Relaxed point defects in SiS2 (P21/c)

Each is one defect in a periodic cell, named by the atoms that it adds and removes. Nearby atoms may have rearranged, and its site needn't be the most stable one. Unless it was free, the lattice is the bulk crystal's, which may come from another functional.

One Si vacancy (S48Si23), relaxed in r2SCAN:
71
Lattice="7.8563 7.9752 -5.6062 15.7125 0 -11.2125 4.3033 15.9503 -17.0995" pbc="T T T"
S 22.24 19.052 -28.642
S 20.627 17.908 -27.951
Si 19.197 20.986 -26.287
S 21.255 17.196 -26.13
S 18.354 14.636 -25.599
S 18.345 19.148 -25.61
Si 20.382 18.831 -25.043
Si 18.629 14.756 -23.48
S 14.377 18.612 -23.028
S 17.811 16.654 -22.929
S 14.136 14.978 -22.824
S 20.633 15.032 -22.798
S 17.652 13.024 -22.719
S 23.992 13.023 -22.655
Si 13.354 16.894 -22.283
Si 19.804 16.916 -22.209
Si 11.466 20.842 -20.68
Si 17.919 12.938 -20.594
S 13.617 16.964 -20.158
S 10.627 18.966 -20.092
S 17.094 11.04 -20.048
S 13.341 12.755 -19.98
S 10.393 14.771 -19.952
S 23.557 11.051 -19.936
S 19.903 12.667 -19.856
S 16.934 14.686 -19.871
Si 12.633 18.695 -19.406
Si 19.081 10.763 -19.317
Si 17.157 6.762 -17.791
Si 10.696 14.786 -17.834
S 12.953 10.66 -17.347
S 16.368 8.669 -17.225
S 19.365 10.638 -17.198
S 9.902 16.678 -17.228
S 19.16 6.997 -17.092
S 9.752 13.015 -17.127
S 16.2 13.005 -17.061
S 12.703 15.014 -17.13
S 6.449 14.698 -17.046
Si 11.91 16.91 -16.551
Si 18.364 8.891 -16.503
Si 10.024 12.912 -15.013
Si 16.465 4.981 -14.937
S 12.216 9.02 -14.479
S 9.217 11.003 -14.466
S 18.636 8.915 -14.379
S 15.698 10.973 -14.391
S 5.607 12.594 -14.406
S 18.508 4.759 -14.348
S 12.016 12.65 -14.285
S 9.019 14.644 -14.296
S 15.451 6.694 -14.184
Si 17.721 2.897 -13.655
Si 11.206 10.746 -13.738
Si 9.336 6.788 -12.14
Si 15.693 6.78 -12.056
S 5.068 10.655 -11.683
S 11.479 10.66 -11.614
S 8.5 8.663 -11.542
S 14.916 8.704 -11.523
S 11.314 7.04 -11.382
S 14.629 5.094 -11.315
Si 10.497 8.941 -10.825
Si 8.7 4.87 -9.361
S 4.357 9.025 -8.829
S 10.694 4.556 -8.675
S 10.795 9.073 -8.704
S 7.8 6.588 -8.463
Si 9.83 2.7 -8.057
Si 8.377 6.167 -6.459
S 6.784 5.035 -5.701
